Relaxed structures from a DFT study of an S vacancy near the interface of h-BN on monolayer MoS2

They can include metastable forms and reference structures, such as a clean host or a free molecule. Learned potentials proposed many of the starting structures, and made any amorphous part.

A periodic cell (B126Mo26N126S51), relaxed in HSE06+D3(BJ):
329
Lattice="11.4384 0 0 0 19.8119 0 0 0 16.3476" pbc="T T T"
S 4.239 0.216 1.536
S 9.533 1.741 1.537
S 6.44 2.496 1.535
S 8.636 4.781 1.544
S 3.802 11.607 1.542
S 0.73 12.36 1.544
S 9.089 13.131 1.544
S 6.005 13.904 1.537
S 2.924 14.67 1.534
S 11.289 15.432 1.536
S 8.209 16.199 1.533
S 5.124 16.965 1.532
S 2.046 17.732 1.536
S 10.41 18.496 1.536
S 7.327 19.255 1.531
S 1.171 0.995 1.556
S 3.337 3.328 1.571
S 0.337 4.068 1.573
S 5.493 5.558 1.573
S 10.911 7.039 1.581
S 7.75 7.8 1.569
S 4.638 8.514 1.577
S 1.621 9.255 1.577
S 9.98 10.065 1.57
S 6.88 10.836 1.55
Mo 10.845 0.464 3.072
Mo 7.766 1.224 3.064
Mo 4.682 1.996 3.072
Mo 1.611 2.775 3.107
Mo 9.966 3.518 3.077
Mo 6.87 4.267 3.077
Mo 3.768 5.062 3.136
Mo 0.772 5.801 3.139
Mo 9.09 6.538 3.09
Mo 5.979 7.296 3.113
Mo 2.914 8.013 3.137
Mo 11.306 8.802 3.116
Mo 8.203 9.578 3.091
Mo 5.113 10.338 3.082
Mo 2.052 11.094 3.08
Mo 10.41 11.864 3.081
Mo 7.322 12.63 3.073
Mo 4.243 13.398 3.068
Mo 1.168 14.156 3.068
Mo 9.527 14.923 3.067
Mo 6.445 15.691 3.064
Mo 3.365 16.454 3.064
Mo 0.288 17.216 3.067
Mo 8.647 17.981 3.064
Mo 5.564 18.748 3.062
Mo 2.486 19.512 3.072
S 4.249 0.205 4.6
S 1.164 0.964 4.612
S 9.521 1.732 4.602
S 6.445 2.484 4.6
S 3.384 3.267 4.639
S 0.272 4.035 4.641
S 8.634 4.765 4.611
S 5.547 5.51 4.643
S 10.85 7.024 4.649
S 7.764 7.803 4.627
S 4.658 8.579 4.644
S 1.636 9.326 4.645
S 9.967 10.091 4.625
S 6.875 10.856 4.613
S 3.804 11.623 4.606
S 0.735 12.378 4.607
S 9.085 13.145 4.604
S 6.002 13.913 4.599
S 2.926 14.674 4.598
S 11.289 15.434 4.598
S 8.206 16.202 4.596
S 5.125 16.967 4.594
S 2.047 17.725 4.599
S 10.405 18.489 4.598
S 7.326 19.253 4.594
S 2.485 6.292 4.675
B 5.081 0.012 7.907
N 8.894 0.011 7.878
B 2.63 0.484 7.945
N 6.442 0.484 7.893
B 0.18 0.955 7.936
B 9.167 1.426 7.897
B 6.715 1.899 7.909
N 10.529 1.898 7.932
N 8.077 2.37 7.897
N 5.625 2.842 7.949
B 8.35 3.785 7.907
B 5.897 4.256 7.944
N 9.712 4.255 7.925
N 7.259 4.728 7.909
B 9.984 5.671 7.925
B 7.532 6.143 7.903
B 5.08 6.614 7.94
N 8.894 6.614 7.898
N 6.442 7.086 7.909
B 0.179 7.557 7.932
N 3.991 7.557 7.938
N 1.54 8.029 7.932
B 9.166 8.03 7.911
B 6.716 8.502 7.917
N 10.528 8.502 7.916
B 4.265 8.973 7.918
N 8.078 8.975 7.923
B 1.813 9.445 7.91
N 5.627 9.445 7.923
N 3.175 9.916 7.904
B 10.8 9.918 7.928
N 0.723 10.389 7.912
B 5.9 10.861 7.945
B 3.448 11.332 7.906
B 0.995 11.805 7.913
N 4.81 11.804 7.933
N 2.358 12.275 7.897
N 11.344 12.748 7.941
B 5.083 13.219 7.938
B 2.63 13.691 7.892
B 0.178 14.162 7.922
N 3.993 14.162 7.903
N 1.54 14.634 7.886
N 10.527 15.106 7.937
B 4.265 15.577 7.892
B 1.813 16.049 7.873
N 5.627 16.048 7.912
N 3.175 16.521 7.866
B 10.8 16.52 7.903
N 0.723 16.993 7.876
B 8.349 16.991 7.914
B 5.898 17.464 7.893
N 9.71 17.464 7.898
B 3.447 17.937 7.881
N 7.26 17.935 7.891
B 0.996 18.408 7.889
N 4.809 18.408 7.885
N 2.358 18.881 7.899
B 9.984 18.879 7.887
B 7.532 19.351 7.88
N 11.346 19.352 7.9
N 3.992 0.956 7.951
N 1.542 1.426 7.977
B 4.263 2.37 7.978
B 1.813 2.841 8.007
N 3.175 3.313 8.02
B 10.802 3.312 7.955
N 0.724 3.784 8.002
B 3.446 4.727 8.005
B 0.996 5.199 7.992
N 4.808 5.199 7.972
N 2.357 5.67 8.005
N 11.346 6.142 7.952
B 2.63 7.085 7.958
B 8.35 10.39 7.957
N 9.711 10.862 7.961
N 7.261 11.333 7.978
B 9.983 12.276 7.971
B 7.533 12.747 7.99
N 8.894 13.219 7.998
N 6.444 13.69 7.976
B 9.166 14.634 7.969
B 6.716 15.105 7.952
N 8.076 15.577 7.957
B 1.541 14.636 11.25
N 9.167 14.636 11.249
N 6.716 15.108 11.247
B 10.528 15.108 11.248
N 4.264 15.579 11.246
B 8.078 15.579 11.246
N 1.813 16.051 11.246
B 5.626 16.051 11.246
B 3.175 16.523 11.246
N 10.801 16.523 11.246
B 0.724 16.994 11.246
N 8.35 16.994 11.245
N 5.899 17.466 11.245
B 9.711 17.466 11.246
N 3.448 17.938 11.247
B 7.261 17.938 11.246
N 0.997 18.409 11.248
B 4.809 18.409 11.247
B 2.358 18.881 11.25
N 9.984 18.881 11.248
N 7.533 19.353 11.248
N 5.082 0.012 11.251
B 8.894 0.013 11.251
N 2.631 0.484 11.255
B 6.443 0.484 11.253
N 0.179 0.956 11.257
B 3.992 0.956 11.257
B 1.541 1.428 11.261
N 9.167 1.428 11.257
N 6.716 1.899 11.259
B 10.528 1.899 11.261
N 4.265 2.371 11.265
B 8.077 2.371 11.261
N 1.813 2.843 11.27
B 5.626 2.843 11.265
B 3.175 3.315 11.272
N 10.801 3.315 11.269
B 0.724 3.786 11.274
N 8.35 3.786 11.268
N 5.899 4.258 11.272
B 9.711 4.258 11.271
N 3.448 4.73 11.279
B 7.26 4.73 11.272
N 0.996 5.202 11.281
B 4.809 5.202 11.277
B 2.358 5.673 11.281
N 9.984 5.673 11.276
N 7.533 6.145 11.275
B 11.346 6.145 11.28
N 5.082 6.617 11.279
B 8.895 6.617 11.276
N 2.631 7.089 11.284
B 6.443 7.088 11.276
N 0.179 7.56 11.28
B 3.992 7.56 11.28
B 1.541 8.032 11.28
N 9.167 8.032 11.275
N 6.716 8.503 11.274
B 10.529 8.503 11.275
N 4.265 8.975 11.276
B 8.078 8.975 11.272
N 1.814 9.447 11.275
B 5.626 9.447 11.272
B 3.175 9.919 11.272
N 10.801 9.918 11.271
B 0.724 10.39 11.269
N 8.35 10.39 11.266
N 5.899 10.862 11.265
B 9.712 10.862 11.265
N 3.447 11.334 11.264
B 7.26 11.334 11.262
N 0.997 11.805 11.262
B 4.809 11.805 11.261
B 2.358 12.277 11.259
N 9.984 12.277 11.258
N 7.533 12.749 11.255
B 11.346 12.749 11.257
N 5.081 13.221 11.254
B 8.895 13.221 11.254
N 2.63 13.692 11.252
B 6.443 13.692 11.252
N 0.18 14.164 11.251
B 3.992 14.164 11.251
B 11.345 19.353 11.251
N 1.542 1.427 14.54
B 4.264 2.371 14.548
B 1.814 2.842 14.538
N 3.175 3.314 14.535
N 7.261 11.333 14.545
B 9.983 12.277 14.546
B 7.533 12.748 14.517
N 8.894 13.22 14.506
N 6.444 13.691 14.521
B 9.166 14.634 14.524
B 6.715 15.105 14.537
N 8.076 15.577 14.529
B 5.081 0.012 14.586
N 8.894 0.011 14.615
B 2.631 0.484 14.559
N 6.442 0.484 14.602
B 0.18 0.955 14.571
N 3.992 0.956 14.553
B 9.167 1.427 14.608
B 6.715 1.899 14.599
N 10.529 1.898 14.581
N 8.077 2.37 14.614
N 5.625 2.842 14.572
B 10.802 3.313 14.581
N 0.724 3.785 14.558
B 8.35 3.785 14.62
B 5.897 4.257 14.595
N 9.712 4.256 14.614
B 3.447 4.728 14.58
N 7.259 4.729 14.627
B 0.996 5.199 14.598
N 4.808 5.2 14.592
N 2.357 5.671 14.618
B 9.984 5.671 14.629
B 7.532 6.144 14.643
N 11.345 6.143 14.621
B 5.08 6.615 14.626
B 2.63 7.087 14.637
N 6.442 7.087 14.644
B 0.179 7.558 14.638
N 3.991 7.558 14.637
N 1.54 8.03 14.645
B 9.166 8.031 14.64
B 6.716 8.503 14.633
N 10.528 8.503 14.639
B 4.265 8.974 14.64
N 8.077 8.976 14.622
B 1.812 9.446 14.647
N 5.627 9.447 14.624
N 3.175 9.918 14.647
B 10.8 9.919 14.617
N 0.723 10.39 14.631
B 8.35 10.39 14.578
B 5.9 10.862 14.584
N 9.711 10.862 14.573
B 3.448 11.333 14.623
B 0.995 11.806 14.611
N 4.81 11.805 14.585
N 2.358 12.277 14.619
N 11.344 12.749 14.57
B 5.082 13.219 14.564
B 2.63 13.692 14.609
B 0.178 14.163 14.576
N 3.993 14.162 14.592
N 1.54 14.635 14.608
N 10.527 15.106 14.554
B 4.265 15.578 14.596
B 1.813 16.05 14.616
N 5.626 16.049 14.573
N 3.175 16.521 14.621
B 10.8 16.521 14.585
N 0.723 16.993 14.612
B 8.349 16.992 14.572
B 5.898 17.464 14.592
N 9.71 17.464 14.589
B 3.447 17.937 14.607
N 7.26 17.936 14.594
B 0.997 18.409 14.602
N 4.809 18.409 14.601
N 2.358 18.881 14.593
B 9.984 18.88 14.604
B 7.532 19.351 14.61
N 11.346 19.352 14.595
N 8.894 6.615 14.651

A periodic cell (B126Mo26N126S52), relaxed in r2SCAN+rVV10:
330
Lattice="11.4384 0 0 0 19.8119 0 0 0 16.3476" pbc="T T T"
S 4.481 0.341 1.528
S 1.4 1.103 1.528
S 9.757 1.868 1.528
S 6.68 2.629 1.528
S 3.603 3.391 1.529
S 0.52 4.155 1.529
S 8.878 4.915 1.529
S 5.801 5.677 1.529
S 2.722 6.44 1.529
S 11.079 7.2 1.529
S 7.999 7.96 1.529
S 4.919 8.723 1.529
S 1.84 9.486 1.529
S 10.2 10.246 1.529
S 7.119 11.008 1.529
S 4.038 11.773 1.528
S 0.961 12.534 1.528
S 9.322 13.297 1.528
S 6.24 14.06 1.528
S 3.159 14.821 1.527
S 0.082 15.582 1.527
S 8.441 16.346 1.527
S 5.36 17.106 1.527
S 2.28 17.866 1.527
S 10.639 18.63 1.527
S 7.559 19.392 1.528
Mo 11.078 0.596 3.084
Mo 7.999 1.359 3.084
Mo 4.921 2.12 3.084
Mo 1.841 2.883 3.084
Mo 10.198 3.646 3.084
Mo 7.12 4.407 3.085
Mo 4.042 5.169 3.085
Mo 0.961 5.931 3.085
Mo 9.319 6.692 3.085
Mo 6.24 7.453 3.085
Mo 3.16 8.216 3.085
Mo 0.081 8.977 3.085
Mo 8.439 9.738 3.085
Mo 5.359 10.502 3.084
Mo 2.28 11.265 3.084
Mo 10.64 12.026 3.084
Mo 7.56 12.789 3.084
Mo 4.479 13.552 3.083
Mo 1.401 14.313 3.083
Mo 9.761 15.075 3.083
Mo 6.681 15.837 3.083
Mo 3.6 16.598 3.083
Mo 0.521 17.359 3.083
Mo 8.88 18.122 3.083
Mo 5.8 18.883 3.083
Mo 2.72 19.644 3.083
S 4.481 0.34 4.639
S 1.4 1.103 4.639
S 9.757 1.867 4.64
S 6.68 2.628 4.64
S 3.603 3.391 4.64
S 0.52 4.154 4.64
S 8.878 4.915 4.641
S 5.801 5.676 4.641
S 2.722 6.44 4.641
S 11.079 7.2 4.641
S 7.999 7.96 4.641
S 4.919 8.724 4.641
S 1.84 9.486 4.64
S 10.2 10.246 4.64
S 7.119 11.009 4.64
S 4.037 11.774 4.64
S 0.961 12.535 4.64
S 9.322 13.297 4.639
S 6.239 14.06 4.639
S 3.159 14.821 4.639
S 0.082 15.582 4.639
S 8.441 16.346 4.638
S 5.36 17.106 4.638
S 2.28 17.866 4.639
S 10.638 18.629 4.639
S 7.559 19.392 4.639
N 7.207 4.645 7.936
B 7.48 6.061 7.941
N 8.842 6.532 7.947
N 6.391 7.005 7.949
N 1.488 14.551 7.932
B 1.761 15.966 7.936
N 3.123 16.438 7.941
N 0.671 16.91 7.943
B 2.577 0.401 8.032
N 6.39 0.4 7.962
B 0.127 0.872 8.036
N 3.939 0.872 8.022
B 9.115 1.343 7.984
B 6.662 1.815 7.966
N 10.476 1.814 8.026
B 4.21 2.287 8.02
N 8.025 2.286 7.963
N 5.572 2.758 7.981
N 3.121 3.23 8.048
B 10.749 3.229 8.023
B 8.297 3.701 7.958
B 5.845 4.173 7.961
N 9.659 4.172 7.98
B 3.394 4.644 8.01
B 0.943 5.116 8.015
N 4.755 5.117 7.971
N 2.304 5.588 8.005
B 9.931 5.588 7.968
N 11.293 6.059 7.982
B 5.028 6.532 7.958
B 2.577 7.003 7.972
B 0.126 7.475 7.966
N 3.939 7.475 7.963
N 1.488 7.947 7.959
B 9.114 7.948 7.971
B 6.663 8.42 7.985
N 10.475 8.42 7.969
B 4.212 8.891 7.978
N 8.025 8.892 8
B 1.761 9.362 7.959
N 5.574 9.363 8.006
N 3.123 9.834 7.971
B 10.747 9.835 7.984
N 0.671 10.306 7.965
B 8.297 10.307 8.035
B 5.847 10.778 8.038
N 9.658 10.778 8.025
B 3.396 11.249 7.986
B 0.943 11.721 7.966
N 4.757 11.72 8.027
N 2.306 12.192 7.963
B 9.93 12.193 8.02
N 11.291 12.664 7.98
B 5.029 13.135 8.021
N 8.841 13.136 8.046
B 2.578 13.607 7.955
N 6.39 13.607 8.049
B 0.126 14.079 7.958
N 3.94 14.078 7.977
B 9.113 14.55 8.007
B 6.662 15.022 8.011
N 10.474 15.022 7.966
B 4.212 15.494 7.964
N 8.024 15.494 8
N 5.574 15.965 7.978
B 10.748 16.438 7.953
B 8.296 16.909 7.967
B 5.845 17.381 7.961
N 9.658 17.381 7.957
B 3.394 17.854 7.966
N 7.207 17.853 7.954
B 0.944 18.326 7.98
N 4.756 18.326 7.965
N 2.305 18.798 7.996
B 9.932 18.797 7.973
B 7.48 19.268 7.955
N 11.293 19.269 8.002
B 5.028 19.741 7.981
N 8.842 19.74 7.967
N 1.488 1.343 8.065
B 1.76 2.758 8.062
N 0.671 3.701 8.051
N 7.208 11.249 8.067
B 7.479 12.664 8.061
N 2.576 0.4 11.256
B 6.389 0.4 11.256
N 0.125 0.872 11.257
B 3.938 0.872 11.257
B 1.487 1.344 11.257
N 9.112 1.344 11.257
N 6.661 1.816 11.258
B 10.474 1.816 11.258
N 4.211 2.287 11.258
B 8.023 2.287 11.258
N 1.759 2.759 11.258
B 5.572 2.759 11.258
B 3.121 3.231 11.259
N 10.746 3.231 11.259
B 0.67 3.702 11.259
N 8.295 3.702 11.259
N 5.844 4.174 11.26
B 9.657 4.174 11.259
N 3.393 4.646 11.26
B 7.206 4.646 11.26
N 0.942 5.118 11.26
B 4.755 5.118 11.26
B 2.304 5.589 11.26
N 9.93 5.589 11.26
N 7.478 6.061 11.261
B 11.291 6.061 11.26
N 5.027 6.533 11.261
B 8.84 6.533 11.26
N 2.576 7.005 11.26
B 6.389 7.005 11.261
N 0.125 7.476 11.26
B 3.938 7.476 11.26
B 1.487 7.948 11.26
N 9.113 7.948 11.26
N 6.661 8.419 11.26
B 10.474 8.419 11.26
N 4.21 8.891 11.26
B 8.023 8.891 11.26
N 1.759 9.363 11.259
B 5.572 9.363 11.26
B 3.121 9.835 11.259
N 10.747 9.834 11.259
B 0.67 10.306 11.259
N 8.296 10.306 11.259
N 5.844 10.778 11.259
B 9.657 10.778 11.258
N 3.393 11.25 11.258
B 7.206 11.25 11.258
N 0.942 11.721 11.257
B 4.755 11.722 11.258
B 2.304 12.193 11.257
N 9.93 12.193 11.257
N 7.478 12.665 11.257
B 11.291 12.665 11.257
N 5.027 13.137 11.257
B 8.84 13.137 11.257
N 2.576 13.608 11.256
B 6.389 13.608 11.257
N 0.125 14.08 11.256
B 3.938 14.08 11.256
B 1.487 14.552 11.255
N 9.113 14.552 11.256
N 6.661 15.024 11.255
B 10.474 15.024 11.255
N 4.21 15.495 11.255
B 8.023 15.495 11.255
N 1.759 15.967 11.255
B 5.572 15.967 11.255
B 3.121 16.439 11.255
N 10.747 16.439 11.255
B 0.67 16.91 11.255
N 8.296 16.91 11.255
N 5.845 17.382 11.255
B 9.657 17.382 11.255
N 3.393 17.854 11.255
B 7.206 17.854 11.255
N 0.942 18.325 11.255
B 4.755 18.325 11.255
B 2.304 18.797 11.255
N 9.929 18.797 11.255
N 7.478 19.269 11.256
B 11.291 19.269 11.256
N 5.028 19.74 11.256
B 8.84 19.741 11.256
N 1.488 1.344 14.449
B 2.577 0.401 14.48
B 0.127 0.872 14.478
N 3.938 0.873 14.491
B 9.114 1.343 14.53
B 6.662 1.815 14.549
N 10.476 1.815 14.489
B 4.21 2.287 14.496
B 1.76 2.758 14.454
N 5.571 2.759 14.536
N 3.121 3.23 14.47
B 10.748 3.23 14.494
N 0.67 3.701 14.466
N 9.659 4.173 14.538
B 3.393 4.645 14.509
B 0.943 5.116 14.504
N 4.754 5.117 14.549
N 2.304 5.588 14.515
N 11.292 6.059 14.537
B 2.577 7.003 14.548
B 9.113 7.948 14.55
B 6.662 8.42 14.535
B 4.212 8.891 14.542
N 8.024 8.892 14.52
N 5.574 9.363 14.514
N 3.122 9.834 14.548
B 10.746 9.835 14.534
B 8.296 10.307 14.483
B 5.846 10.778 14.48
N 9.657 10.778 14.493
B 3.395 11.249 14.531
N 7.207 11.25 14.45
B 0.942 11.721 14.549
N 4.757 11.721 14.489
B 9.929 12.193 14.495
B 7.479 12.664 14.454
N 11.291 12.665 14.534
B 5.029 13.135 14.492
N 8.84 13.136 14.468
N 6.39 13.607 14.464
N 3.94 14.079 14.535
B 9.112 14.55 14.505
B 6.662 15.022 14.5
N 10.474 15.023 14.544
B 4.211 15.494 14.547
N 8.023 15.494 14.51
N 5.573 15.965 14.533
B 8.296 16.909 14.543
B 5.845 17.381 14.549
B 3.394 17.854 14.545
B 0.943 18.326 14.53
N 4.755 18.326 14.546
N 2.305 18.798 14.515
B 9.931 18.797 14.538
N 11.293 19.269 14.509
B 5.027 19.741 14.531
N 8.842 19.74 14.545
N 6.389 0.4 14.551
N 8.024 2.286 14.553
B 8.297 3.701 14.56
B 5.844 4.173 14.558
N 7.207 4.645 14.583
B 9.931 5.588 14.551
B 7.479 6.061 14.58
B 5.028 6.532 14.562
N 8.841 6.532 14.574
N 6.39 7.005 14.572
B 0.125 7.475 14.554
N 3.939 7.476 14.558
N 1.487 7.947 14.561
N 10.475 8.42 14.55
B 1.76 9.363 14.559
N 0.67 10.306 14.553
N 2.305 12.192 14.552
B 2.578 13.607 14.557
B 0.125 14.079 14.554
N 1.487 14.551 14.579
B 1.76 15.967 14.575
N 3.122 16.438 14.569
B 10.747 16.438 14.557
N 0.671 16.911 14.567
N 9.658 17.382 14.552
N 7.207 17.853 14.556
B 7.479 19.269 14.556
